Relaxed point defects in HfCaAu2O4 (P2/m)

Each is one defect in a periodic cell, named by the atoms that it adds and removes. Nearby atoms may have rearranged, and its site needn't be the most stable one. Unless it was free, the lattice is the bulk crystal's, which may come from another functional.

Ca in place of one O atom (Au16Ca9Hf8O31, charge +4), loosely relaxed in r2SCAN:
64
Lattice="-3.9913 6.704 -6.0625 -3.9913 -6.704 -6.0625 -12.0217 0 0.0281" pbc="T T T"
O -12.329 -0.041 -11.053
Au -15.127 -1.737 -9.197
Au -9.516 -1.618 -9.168
Ca -6.753 -1.229 -9.2
Au -8.896 1.523 -9.135
Au -14.782 1.772 -9.097
Au -12.043 3.198 -9.106
Au -12.052 0.012 -9.049
Au -17.416 1.186 -8.694
O -15.248 -1.766 -7.168
O -5.88 -0.24 -7.211
O -9.185 -5.075 -7.136
O -11.786 -3.364 -7.123
O -9.138 -1.674 -7.1
O -9.141 1.626 -7.125
O -15.087 1.78 -7.056
O -11.742 3.168 -7.124
O -5.701 3.498 -7.069
O -9.199 5.017 -7.104
O -15.168 5.062 -7.061
O -15.112 -5.079 -7.027
O -5.787 -3.467 -6.961
O -11.768 0.045 -7.049
Ca -12.921 4.889 -6.466
Hf -9.987 -3.355 -6.165
Ca -13 -1.662 -6.182
Hf -16.001 -0.036 -6.216
Hf -9.992 -0.023 -6.053
Hf -9.984 3.298 -6.11
Ca -12.943 -4.935 -6.047
Hf -3.977 -3.365 -6.033
Ca -7.009 1.651 -6.045
Hf -3.971 3.362 -6.002
Ca -7.092 5.01 -5.983
Ca -7.078 -5.062 -5.908
Ca -12.974 1.66 -5.89
Ca -6.98 -1.717 -5.708
O -4.792 1.629 -5.153
O -4.683 -5.224 -5.091
O -10.795 -5.008 -5.062
O -10.832 -1.71 -5.076
O -4.728 -1.651 -5.076
O -14.309 -0.058 -5.137
O -8.242 3.301 -5.073
O -10.907 4.967 -5.143
O -8.316 -3.395 -5.031
O -14.224 -3.284 -5.015
O -8.239 0.022 -5.007
O -10.767 1.667 -5.017
O -4.668 5.212 -5.048
O -14.226 3.546 -4.888
Au -2.162 -0.078 -3.163
Au -10.997 -1.653 -3.054
Au -4.997 1.643 -3.105
Au -8.004 3.325 -3.071
Au -14 -3.031 -3.023
Au -4.948 -1.667 -3.05
Au -8.059 0.065 -2.993
Au -10.906 1.648 -2.997
Au -13.872 2.923 -2.906
O -2.027 -0.008 -1.136
O -7.871 0.055 -0.968
Hf -12.267 0.004 -0.387
Hf -6.044 -0.017 -0.023

Ca in place of one O atom (Au16Ca9Hf8O31, charge -2), loosely relaxed in r2SCAN:
64
Lattice="-3.9913 6.704 -6.0625 -3.9913 -6.704 -6.0625 -12.0217 0 0.0281" pbc="T T T"
Hf -8.075 -0.023 -12.002
O -12.332 0.011 -11.137
Au -18.211 0.15 -9.733
Au -9.667 -0.591 -9.257
Ca -7.331 -2.587 -9.163
Au -14.863 -1.438 -9.115
Au -12.276 0.071 -9.073
Au -14.84 1.578 -9.143
Au -8.715 1.939 -9.136
Au -11.982 -3.328 -9.012
Au -12.071 3.356 -8.915
O -9.117 -4.981 -7.164
O -5.895 3.384 -7.176
O -8.947 -1.857 -7.127
O -15.11 -1.536 -7.075
O -15.123 1.609 -7.123
O -9.087 1.858 -7.133
O -9.136 4.969 -7.12
O -15.079 -5.242 -6.996
O -11.785 -3.322 -7.004
O -5.998 -3.278 -6.953
O -5.809 -0.041 -6.982
O -11.911 0.101 -7.048
O -11.805 3.348 -6.912
O -15.061 5.303 -6.94
Hf -16.069 -3.333 -6.386
Hf -9.942 -0.046 -6.372
Hf -15.948 3.471 -6.412
Hf -4.049 0.034 -6.091
Ca -6.965 1.686 -6.061
Ca -12.967 -4.975 -6.023
Hf -9.969 -3.255 -6.031
Ca -13.017 -1.617 -5.924
Hf -9.995 3.32 -5.946
Ca -12.974 5.015 -5.894
Ca -6.999 5.016 -5.947
Ca -6.994 -4.98 -5.842
Ca -13.022 1.699 -5.778
Ca -6.95 -1.649 -5.73
O -14.341 -3.349 -5.157
O -10.733 -1.545 -5.215
O -10.756 -5.093 -5.126
O -4.73 -4.845 -5.117
O -4.695 -1.718 -5.092
O -8.308 0.058 -5.118
O -10.654 1.543 -5.09
O -4.796 1.776 -5.134
O -14.44 3.4 -5.118
O -4.772 4.856 -5.085
O -10.721 5.128 -5.11
O -8.218 3.361 -4.956
O -8.314 -3.368 -4.857
O -14.303 0.025 -4.891
Au -11.544 -2.453 -3.156
Au -2.142 -3.351 -3.148
Au -4.902 -1.725 -3.077
Au -8.084 0.016 -3.089
Au -5 1.656 -3.129
Au -12.686 3.181 -3.14
Au -10.707 1.342 -2.999
Au -2.014 0.061 -2.919
O -7.861 -0.011 -1.048
O -1.808 0.038 -0.874
Hf -5.984 0.008 -0.207

Ca in place of one O atom (Au16Ca9Hf8O31, charge +3, atomic moments summing to 0.7 μB), loosely relaxed in r2SCAN:
64
Lattice="-3.9913 6.704 -6.0625 -3.9913 -6.704 -6.0625 -12.0217 0 0.0281" pbc="T T T"
Hf -14.018 0.036 -12.073
O -12.225 -0.055 -11.128
Au -9.973 -2.232 -9.715
Au -17.081 0.382 -9.473
Au -8.988 1.664 -9.152
Au -15.063 -1.714 -9.144
Au -11.941 -0.058 -9.108
Au -14.806 1.877 -9.113
Au -12.099 3.271 -9.085
Au -17.948 3.284 -9.023
Ca -7.45 -0.946 -8.709
O -9.164 -5.053 -7.133
O -11.782 -3.31 -7.137
O -15.195 -1.751 -7.125
O -8.991 -1.59 -7.095
O -11.733 -0.031 -7.087
O -9.153 1.664 -7.14
O -15.173 1.771 -7.1
O -11.849 3.309 -7.085
O -9.294 5.05 -7.136
O -15.095 -5.084 -7.037
O -5.773 -3.351 -6.993
O -5.927 -0.122 -7.045
O -5.677 3.403 -7.018
O -15.124 5.067 -7.039
Hf -16.059 -0.009 -6.251
Ca -7.17 4.997 -6.298
Hf -9.913 -3.279 -6.234
Ca -12.915 -4.927 -6.054
Hf -9.963 -0.022 -6.069
Hf -10.049 3.318 -6.145
Ca -12.96 4.982 -6.071
Ca -7.028 -5.031 -6.001
Hf -15.98 -3.347 -6.012
Ca -12.988 -1.663 -5.994
Ca -13.01 1.625 -6.031
Ca -6.965 1.686 -5.993
Hf -3.941 3.353 -5.952
Ca -6.944 -1.66 -5.563
O -4.747 -5.138 -5.096
O -10.719 -4.908 -5.086
O -10.77 -1.701 -5.072
O -4.677 -1.665 -5.05
O -14.332 -0.021 -5.132
O -4.751 1.621 -5.102
O -10.809 1.683 -5.051
O -8.325 3.346 -5.078
O -10.822 4.993 -5.082
O -14.229 -3.378 -4.978
O -8.29 -3.399 -5.032
O -8.271 0.091 -4.939
O -14.174 3.33 -4.945
O -4.412 5.24 -4.882
Au -2.087 -0.045 -3.168
Au -4.95 -1.645 -3.054
Au -4.96 1.653 -3.083
Au -8.187 3.307 -3.059
Au -10.928 -1.656 -3.029
Au -10.878 1.676 -3.018
Au -8.078 0.075 -2.93
Au -13.948 3.26 -2.927
O -1.881 -0.02 -1.128
O -7.838 0.03 -0.92
Hf -12.175 0.005 -0.271

Ca in place of one O atom (Au16Ca9Hf8O31, charge -1, atomic moments summing to 0.8 μB), loosely relaxed in r2SCAN:
64
Lattice="-3.9913 6.704 -6.0625 -3.9913 -6.704 -6.0625 -12.0217 0 0.0281" pbc="T T T"
Hf -8.07 -0.026 -12.019
O -12.334 0.009 -11.13
Au -18.237 0.187 -9.75
Au -9.703 -0.592 -9.264
Ca -7.382 -2.52 -9.128
Au -14.884 -1.435 -9.122
Au -12.292 0.043 -9.073
Au -14.839 1.55 -9.129
Au -8.731 1.953 -9.144
Au -11.99 -3.333 -9.011
Au -12.064 3.343 -8.925
O -9.124 -4.979 -7.157
O -5.854 3.387 -7.172
O -8.954 -1.846 -7.119
O -15.116 -1.537 -7.096
O -11.91 0.079 -7.056
O -15.112 1.609 -7.107
O -9.093 1.843 -7.136
O -9.144 4.968 -7.117
O -15.085 -5.218 -7.025
O -11.776 -3.327 -7.003
O -5.969 -3.273 -7.048
O -5.809 -0.04 -6.953
O -11.81 3.35 -6.919
O -15.069 5.273 -6.945
Hf -16.051 -3.331 -6.362
Hf -9.941 -0.055 -6.358
Hf -15.939 3.453 -6.365
Hf -4.05 0.032 -6.075
Ca -6.964 1.688 -6.065
Ca -12.961 -4.976 -6.028
Hf -9.969 -3.258 -6.011
Hf -9.992 3.323 -5.964
Ca -6.998 -4.982 -5.893
Ca -13.006 -1.62 -5.918
Ca -12.976 5.029 -5.932
Ca -7 5.006 -5.942
Ca -13.019 1.684 -5.811
Ca -6.944 -1.655 -5.736
O -10.739 -1.551 -5.191
O -10.754 -5.097 -5.11
O -4.748 -4.849 -5.134
O -14.333 -3.348 -5.149
O -4.693 -1.74 -5.093
O -8.309 0.056 -5.109
O -10.673 1.553 -5.089
O -4.78 1.789 -5.126
O -4.76 4.877 -5.066
O -10.74 5.129 -5.1
O -14.401 3.406 -5.043
O -8.229 3.359 -4.956
O -8.288 -3.379 -4.87
O -14.298 0.017 -4.891
Au -2.126 -3.35 -3.139
Au -11.493 -2.502 -3.143
Au -4.903 -1.728 -3.075
Au -8.088 0.03 -3.088
Au -4.992 1.673 -3.12
Au -12.701 3.231 -3.149
Au -10.714 1.38 -3.014
Au -2.026 0.031 -2.921
O -7.859 0.003 -1.053
O -1.805 0.021 -0.884
Hf -5.986 0.012 -0.206

Ca in place of one O atom (Au16Ca9Hf8O31, charge -3, atomic moments summing to 0.8 μB), loosely relaxed in r2SCAN:
64
Lattice="-3.9913 6.704 -6.0625 -3.9913 -6.704 -6.0625 -12.0217 0 0.0281" pbc="T T T"
Hf -8.082 -0.016 -11.969
O -12.321 0.007 -11.167
Au -18.266 0.189 -9.724
Ca -7.374 -2.579 -9.207
Au -9.607 -0.583 -9.242
Au -14.855 -1.427 -9.109
Au -12.265 0.05 -9.087
Au -14.846 1.546 -9.142
Au -8.709 2.01 -9.135
Au -11.999 -3.328 -8.992
Au -12.082 3.34 -8.889
O -9.119 -4.971 -7.163
O -5.889 3.378 -7.18
O -8.94 -1.891 -7.09
O -15.108 -1.524 -7.069
O -15.126 1.586 -7.099
O -9.108 1.881 -7.109
O -9.136 4.944 -7.115
O -15.094 -5.23 -7.007
O -11.79 -3.333 -6.986
O -6.004 -3.267 -6.984
O -5.815 -0.045 -6.96
O -11.907 0.095 -7.047
O -11.812 3.354 -6.884
O -15.023 5.354 -6.89
Hf -15.932 3.499 -6.471
Hf -16.071 -3.331 -6.402
Hf -9.935 -0.056 -6.4
Hf -4.056 0.041 -6.071
Ca -6.966 1.689 -6.082
Ca -12.975 -4.993 -6.03
Hf -9.977 -3.257 -5.985
Ca -6.997 -4.974 -5.869
Ca -13.01 -1.615 -5.904
Hf -10.001 3.312 -5.915
Ca -12.972 5.029 -5.868
Ca -6.992 5.001 -5.937
Ca -13.033 1.689 -5.79
Ca -6.952 -1.66 -5.733
O -14.339 -3.352 -5.19
O -10.734 -1.532 -5.233
O -10.76 -5.124 -5.147
O -4.754 -4.817 -5.148
O -4.697 -1.728 -5.09
O -8.305 0.058 -5.132
O -10.662 1.527 -5.083
O -4.807 1.775 -5.131
O -14.442 3.397 -5.137
O -4.775 4.836 -5.135
O -10.713 5.144 -5.108
O -14.301 0.02 -4.877
O -8.215 3.358 -4.938
O -8.3 -3.386 -4.836
Au -2.118 -3.352 -3.167
Au -12.704 3.207 -3.163
Au -11.46 -2.457 -3.138
Au -4.893 -1.723 -3.071
Au -8.076 0.018 -3.106
Au -5.007 1.66 -3.128
Au -10.711 1.326 -2.998
Au -2.025 0.044 -2.904
O -7.86 -0.02 -1.066
O -1.812 0.032 -0.868
Hf -5.976 0.005 -0.231

Ca in place of one Hf atom (Au16Ca9Hf7O32, charge -2), relaxed in r2SCAN:
64
Lattice="-3.9913 6.704 -6.0625 -3.9913 -6.704 -6.0625 -12.0217 0 0.0281" pbc="T T T"
O -17.993 0.001 -11.055
O -12.242 -0.001 -11.088
Au -9.025 -1.768 -9.072
Au -15.007 -1.651 -9.081
Au -17.917 0.004 -9.063
Au -12.008 0.001 -9.079
Au -15.005 1.653 -9.081
Au -9.021 1.77 -9.071
O -9.193 -5.021 -7.06
O -15.099 -4.796 -7.104
O -11.758 -3.332 -7.066
O -5.777 -3.305 -7.085
O -9.173 -1.665 -7.051
O -15.184 -1.629 -7.063
O -11.763 0.001 -7.065
O -5.782 0 -7.052
O -15.183 1.627 -7.063
O -9.173 1.664 -7.05
O -11.758 3.331 -7.066
O -5.778 3.303 -7.086
O -15.1 4.796 -7.104
O -9.193 5.019 -7.061
Ca -6.977 -5.015 -6.053
Hf -10.002 -3.347 -6.051
Ca -13.018 -1.669 -6.056
Hf -3.992 0 -6.064
Ca -13.018 1.67 -6.054
Hf -10.002 3.347 -6.05
Hf -3.992 3.349 -6.065
Ca -6.978 5.014 -6.056
Ca -13.026 -5.015 -6.046
Hf -16.013 -3.349 -6.036
Ca -6.985 -1.67 -6.048
Hf -10.002 0 -6.048
Ca -6.986 1.669 -6.047
Ca -13.026 5.016 -6.044
O -10.81 -5.019 -5.04
O -4.904 -4.796 -4.995
O -14.226 -3.303 -5.016
O -8.246 -3.33 -5.035
O -10.832 -1.666 -5.049
O -4.821 -1.628 -5.037
O -14.221 0 -5.05
O -8.239 -0.001 -5.035
O -4.82 1.628 -5.037
O -10.832 1.666 -5.049
O -14.228 3.304 -5.016
O -8.246 3.33 -5.035
O -4.905 4.795 -4.996
O -10.811 5.02 -5.04
Au -14.018 -3.35 -3.006
Au -8.004 -3.351 -3.019
Au -10.981 -1.769 -3.029
Au -4.998 -1.651 -3.02
Au -7.995 0.001 -3.021
Au -2.086 0 -3.037
Au -4.997 1.653 -3.02
Au -10.98 1.77 -3.028
Au -14.016 3.353 -3.005
Au -8.006 3.353 -3.019
O -7.762 0 -1.012
O -2.013 0 -1.046
Hf -6.011 0 0.012
Ca 0 0.001 -0.001

Hf in place of one O atom (Au16Ca8Hf9O31, charge +2), loosely relaxed in r2SCAN:
64
Lattice="-3.9913 6.704 -6.0625 -3.9913 -6.704 -6.0625 -12.0217 0 0.0281" pbc="T T T"
O -12.318 -0.046 -11.039
Au -17.736 0.227 -9.532
Au -10.012 -2.935 -9.396
Hf -7.945 -1.395 -9.363
Au -8.751 1.536 -9.178
Au -14.982 1.842 -9.171
Au -14.959 -1.699 -9.104
Au -11.946 -0.155 -9.076
Au -5.948 3.355 -8.963
Au -6.072 -3.29 -8.722
O -8.738 -1.417 -7.355
O -15.078 -4.943 -7.164
O -9.07 1.685 -7.185
O -9.064 -5.161 -7.086
O -15.082 -1.73 -7.081
O -11.631 -0.186 -7.105
O -15.16 1.896 -7.12
O -11.89 3.448 -7.103
O -9.184 5.035 -7.112
O -15.106 5.054 -7.086
O -11.842 -3.339 -7.035
O -5.763 0.015 -6.978
O -5.808 3.428 -6.92
O -5.725 -3.436 -6.785
Ca -12.887 1.541 -6.46
Hf -9.913 -3.369 -6.319
Hf -15.963 0.027 -6.23
Hf -9.828 -0.026 -6.169
Hf -10.024 3.335 -6.196
Ca -12.945 -4.98 -5.993
Hf -15.869 -3.308 -5.971
Hf -4.045 3.393 -6.046
Ca -6.924 1.68 -5.85
Ca -7.076 5.047 -5.941
Ca -12.867 -1.67 -5.805
Ca -6.856 -1.628 -5.782
Ca -13.004 5.023 -5.841
Ca -6.994 -5.051 -5.738
O -10.591 -1.728 -5.154
O -14.127 0.135 -5.184
O -10.84 1.629 -5.209
O -4.586 -5.155 -5.133
O -10.73 -4.932 -5.135
O -8.295 -3.313 -5.101
O -4.587 1.619 -5.08
O -10.813 4.974 -5.068
O -4.705 5.513 -5.149
O -4.585 -1.608 -5.04
O -8.42 3.307 -5.026
O -14.177 -3.361 -4.891
O -8.235 0.034 -4.931
O -14.775 3.942 -4.475
Au -14.006 0.147 -3.175
Au -10.995 1.663 -3.164
Au -8.099 -3.257 -3.074
Au -10.793 -1.682 -3.087
Au -4.877 -1.666 -3.044
Au -4.714 1.383 -3.037
Au -8.06 0.01 -2.913
Au -8.537 3.241 -2.94
O -1.987 0.08 -1.16
O -7.89 -0.036 -0.886
Hf -12.174 0.101 -0.513
Hf -6.034 -0.015 -0.002

Hf in place of one O atom (Au16Ca8Hf9O31, charge +4), loosely relaxed in r2SCAN:
64
Lattice="-3.9913 6.704 -6.0625 -3.9913 -6.704 -6.0625 -12.0217 0 0.0281" pbc="T T T"
O -12.276 0.057 -11.01
Au -18.323 0.019 -9.573
Hf -7.686 -2.225 -9.538
Au -14.875 1.719 -9.204
Au -14.968 -1.707 -9.076
Au -17.922 3.295 -9.113
Au -12.218 0.254 -8.99
Au -8.999 1.625 -9.04
Au -10.099 -1.099 -8.484
O -8.545 -2.281 -7.667
O -9.091 -5.106 -7.199
O -11.679 -3.258 -7.155
O -15.096 1.661 -7.18
O -15.134 -1.76 -7.055
O -5.745 -0.012 -7.093
O -5.853 3.395 -7.131
O -15.106 5.094 -7.093
O -9.134 5.097 -7.084
O -5.602 -3.45 -6.974
O -11.84 0.201 -6.962
O -9.257 1.698 -7.03
O -11.866 3.407 -7.03
O -15.096 -5.135 -6.945
Hf -16.046 3.305 -6.415
Ca -12.861 -4.926 -6.247
Hf -9.844 -3.361 -6.235
Hf -16.006 -0.034 -6.188
Hf -10.011 3.463 -6.156
Ca -6.991 1.645 -6.088
Ca -6.977 -5.019 -5.968
Ca -6.87 -1.668 -5.963
Ca -12.944 -1.631 -6.017
Ca -12.966 5.069 -5.982
Hf -3.888 -3.355 -5.901
Ca -13.086 1.768 -5.895
Ca -7.035 5.025 -5.92
Hf -10.106 0.261 -5.789
O -10.737 -4.93 -5.166
O -10.649 -1.659 -5.192
O -4.722 1.767 -5.187
O -8.249 -0.02 -5.095
O -8.295 3.336 -5.075
O -4.762 4.9 -5.078
O -4.761 -5.1 -4.995
O -14.06 -3.411 -5.047
O -8.227 -3.321 -5.041
O -4.699 -1.67 -5.029
O -14.269 0.017 -5.018
O -10.803 5.076 -5.04
O -10.889 1.878 -4.917
O -14.477 3.493 -4.829
Au -4.882 1.695 -3.17
Au -10.827 -1.63 -3.11
Au -7.99 3.385 -3.092
Au -8.048 -3.305 -3.007
Au -4.915 -1.641 -3.027
Au -8.061 -0.034 -3.048
Au -2.018 -0.019 -3.045
Au -10.953 1.697 -2.904
Au -13.638 3.016 -2.883
O -7.793 -0.027 -1.018
O -1.801 -0.035 -0.989
Hf -0.084 0.003 -0.094
Hf -5.994 0.04 -0.023

Hf in place of one O atom (Au16Ca8Hf9O31, charge +6), loosely relaxed in r2SCAN:
64
Lattice="-3.9913 6.704 -6.0625 -3.9913 -6.704 -6.0625 -12.0217 0 0.0281" pbc="T T T"
O -18.287 -0.115 -11.142
O -13.46 0.732 -10.553
Hf -13.42 2.529 -9.431
Au -15.033 -1.816 -9.211
Au -8.749 -1.621 -9.159
Au -6.038 -0.199 -9.155
Au -8.981 1.673 -9.157
Au -6.013 -3.324 -9.076
Au -16.101 1.68 -8.982
Au -12.496 0.007 -8.863
O -12.556 3.098 -7.775
O -15.172 -1.744 -7.167
O -8.96 -1.461 -7.156
O -15.205 4.972 -7.22
O -15.225 -5.066 -7.128
O -9.203 -5.077 -7.08
O -5.73 -0.146 -7.131
O -15.01 1.604 -7.115
O -9.117 1.699 -7.113
O -5.709 3.332 -7.138
O -11.77 -3.497 -6.956
O -5.887 -3.308 -7.03
O -11.716 -0.101 -7.042
O -8.834 5.102 -6.97
Hf -9.875 -3.14 -6.582
Hf -16.048 -3.373 -6.152
Ca -6.886 1.582 -6.184
Ca -13.041 4.961 -6.162
Ca -6.984 -5.017 -6.131
Hf -15.936 -0.064 -6.137
Hf -15.912 3.272 -6.073
Ca -13.174 -5.058 -6.004
Ca -12.991 -1.752 -5.991
Hf -9.943 0.056 -6.045
Ca -12.981 1.6 -5.873
Hf -9.716 3.303 -5.925
Ca -6.768 4.905 -5.943
Ca -6.935 -1.652 -5.798
O -10.7 -1.76 -5.171
O -10.815 4.886 -5.225
O -4.834 -5.076 -5.116
O -4.753 1.616 -5.116
O -10.761 1.765 -5.1
O -4.666 4.952 -5.1
O -8.58 -3.453 -4.982
O -14.351 -3.358 -5.035
O -4.716 -1.683 -5.015
O -14.249 -0.094 -4.992
O -8.228 0.063 -4.965
O -14.194 3.339 -5.024
O -8.059 3.281 -4.952
Au -10.976 -1.815 -3.162
Au -2.068 -3.269 -3.081
Au -4.996 1.625 -3.085
Au -11 1.71 -3.071
Au -4.611 -1.585 -2.989
Au -2.084 -0.114 -3.007
Au -7.986 0.081 -2.965
Au -7.932 3.23 -2.922
Au -6.851 -2.795 -2.571
O -1.875 -0.054 -0.987
O -7.813 0.084 -0.914
Hf -6.026 -0.122 -0.196
Hf -12.031 -0.044 -0.069

Hf in place of one O atom (Au16Ca8Hf9O31, charge -2), loosely relaxed in r2SCAN:
64
Lattice="-3.9913 6.704 -6.0625 -3.9913 -6.704 -6.0625 -12.0217 0 0.0281" pbc="T T T"
O -12.292 0.137 -11.202
O -18.154 0.193 -11.103
Au -15.013 -1.596 -9.15
Au -9.047 1.704 -9.171
Au -5.993 -0.066 -9.067
Au -12.092 0.309 -9.142
Au -15.748 1.715 -9.104
Au -12.133 3.213 -9.135
Au -17.878 -3.205 -9.026
Au -10.782 -2.014 -8.911
Au -8.544 -3.39 -8.538
O -9.254 1.698 -7.167
O -15.168 -5.024 -7.068
O -15.163 -1.641 -7.123
O -11.777 0.159 -7.106
O -11.801 3.319 -7.116
O -15.163 5.025 -7.083
O -5.708 -3.23 -7.023
O -5.756 -0.11 -7.029
O -5.748 3.482 -7.007
O -8.95 4.871 -6.965
O -15.12 1.722 -6.901
O -12.03 -3.58 -6.835
O -8.975 -1.406 -6.848
Ca -7.007 1.696 -6.363
Ca -6.958 -4.978 -6.187
Hf -10.025 -3.123 -6.207
Ca -13.013 -1.619 -6.245
Hf -15.94 -3.33 -6.085
Hf -9.943 3.338 -6.06
Ca -13.036 5.038 -6.139
Hf -9.931 0.084 -6.001
Hf -3.981 0.099 -6.02
Ca -13.016 1.714 -5.986
Hf -3.984 6.644 -6.035
Hf -4.026 3.34 -5.923
Ca -6.977 -1.574 -5.737
Ca -6.964 5.011 -5.743
Hf -12.692 -4.981 -5.502
O -10.451 -4.964 -5.488
O -4.801 -4.995 -5.106
O -14.105 -3.443 -5.08
O -8.298 -3.393 -5.122
O -10.906 -1.613 -5.104
O -4.897 1.659 -5.067
O -10.827 5.021 -5.127
O -4.601 -1.708 -5.02
O -14.193 -0.047 -5.003
O -10.881 1.762 -4.985
O -8.273 3.162 -5.016
O -14.188 3.438 -4.959
O -4.653 5.08 -5.006
O -8.282 0.369 -4.927
Au -11.038 -1.704 -3.052
Ca -8.08 1.976 -3.093
Au -13.978 -3.245 -2.975
Au -4.539 -1.916 -2.954
Au -13.994 -0.032 -2.979
Au -11.112 1.721 -2.995
Au -7.218 -0.965 -2.848
Au -5.272 0.823 -2.585
O -1.759 -0.022 -0.978
O -8.06 0.246 -0.631
Hf -6.046 -0.084 -0.134

Hf in place of one O atom (Au16Ca8Hf9O31, charge -4), loosely relaxed in r2SCAN:
64
Lattice="-3.9913 6.704 -6.0625 -3.9913 -6.704 -6.0625 -12.0217 0 0.0281" pbc="T T T"
Hf -13.966 -0.01 -12.007
O -12.22 0.028 -10.98
Hf -7.096 -2.118 -9.883
Au -17.847 0.397 -9.727
Au -16.408 -1.801 -9.306
Au -8.454 0.38 -9.197
Au -14.957 1.689 -9.157
Au -9.885 -1.921 -9.005
Au -12.011 0.075 -8.958
Au -12.099 3.218 -9.021
O -14.963 1.593 -7.164
O -9.168 1.697 -7.153
O -5.925 3.517 -7.23
O -15.078 5.326 -7.212
O -11.838 -3.312 -7.056
O -15.192 -1.559 -7.113
O -9.223 -5.167 -7.018
O -15.042 -5.128 -6.998
O -11.79 3.239 -7.037
O -9.02 5.062 -7.029
O -5.839 -0.085 -6.888
O -11.83 0.142 -6.935
O -5.968 -3.093 -6.683
O -8.935 -1.584 -6.73
Hf -16.013 3.324 -6.6
Hf -9.911 -3.312 -6.251
Ca -12.875 5.02 -6.29
Hf -16.094 -3.228 -6.219
Ca -6.959 1.697 -6.211
Hf -4.133 -6.575 -6.06
Ca -13.068 -1.595 -6.098
Hf -16.049 0.043 -6.108
Hf -9.923 0.067 -6.148
Hf -9.943 3.345 -6.119
Ca -7.016 -4.955 -6.007
Ca -12.948 -4.931 -6.041
Ca -12.996 1.74 -5.678
Ca -6.936 4.995 -5.714
Ca -6.982 -1.574 -5.515
O -4.734 1.9 -5.424
O -14.387 3.589 -5.362
O -4.501 4.891 -5.315
O -4.828 -4.894 -5.241
O -10.738 4.968 -5.162
O -10.83 -4.956 -5.084
O -14.276 -3.302 -5.142
O -10.891 -1.691 -5.138
O -14.277 -0.002 -4.96
O -10.727 1.717 -5.015
O -8.242 3.276 -5.033
O -8.373 -3.44 -4.936
O -4.638 -1.602 -4.946
O -8.276 0.243 -4.926
Au -14.089 -3.309 -3.15
Au -10.967 -1.536 -3.144
Au -4.799 -1.63 -2.956
Au -2.111 -0.157 -2.961
Au -10.791 1.61 -2.976
Au -8.18 3.268 -3.001
Au -8.027 0.169 -2.945
Au -13.472 2.513 -2.788
Au -4.246 2.569 -2.678
O -1.877 -0.088 -0.887
O -7.766 0.078 -0.95

Hf in place of one O atom (Au16Ca8Hf9O31, charge +3, atomic moments summing to 0.8 μB), loosely relaxed in r2SCAN:
64
Lattice="-3.9913 6.704 -6.0625 -3.9913 -6.704 -6.0625 -12.0217 0 0.0281" pbc="T T T"
O -12.289 0.072 -11.034
Au -18.333 0.039 -9.62
Hf -7.74 -2.216 -9.487
Au -14.9 1.748 -9.209
Au -14.965 -1.703 -9.061
Au -8.971 1.663 -9.054
Au -17.921 3.289 -9.11
Au -12.309 0.259 -8.984
Au -12.055 3.383 -9.039
Au -10.036 -1.003 -8.592
O -8.406 -2.437 -7.583
O -9.112 -5.136 -7.211
O -15.107 1.664 -7.174
O -11.665 -3.24 -7.15
O -5.755 -0.033 -7.07
O -5.86 3.399 -7.127
O -15.103 5.096 -7.113
O -9.144 5.094 -7.071
O -15.088 -5.145 -6.951
O -5.565 -3.456 -6.983
O -15.125 -1.762 -7.041
O -9.242 1.75 -7.04
O -11.873 3.407 -7
O -11.89 0.202 -6.939
Hf -16.049 3.315 -6.403
Ca -12.848 -4.917 -6.277
Hf -9.811 -3.345 -6.268
Hf -16.009 -0.035 -6.193
Hf -10 -6.656 -6.069
Ca -6.997 1.643 -6.092
Hf -10.013 3.469 -6.133
Ca -6.988 -5.014 -6.002
Ca -12.934 -1.63 -6.003
Ca -12.981 5.068 -5.967
Hf -3.881 -3.364 -5.883
Ca -6.866 -1.689 -5.925
Hf -10.108 0.25 -5.88
Ca -13.095 1.769 -5.872
Ca -7.039 5.035 -5.885
O -10.752 -4.922 -5.178
O -10.63 -1.654 -5.214
O -4.735 1.762 -5.189
O -8.263 -0.02 -5.11
O -8.291 3.341 -5.062
O -4.754 4.892 -5.105
O -4.762 -5.099 -5.013
O -14.042 -3.425 -5.049
O -8.239 -3.349 -5.002
O -4.686 -1.675 -5.015
O -14.285 0.016 -5.006
O -10.82 5.079 -5.025
O -10.871 1.846 -4.93
O -14.493 3.503 -4.817
Au -4.907 1.676 -3.177
Au -10.806 -1.628 -3.132
Au -8.062 -0.043 -3.061
Au -7.956 3.409 -3.084
Au -4.913 -1.648 -3.012
Au -2.024 -0.015 -3.037
Au -10.945 1.676 -2.914
Au -13.615 3.065 -2.896
O -7.809 -0.041 -1.027
O -1.807 -0.04 -0.987
Hf -0.085 -0.008 -0.095
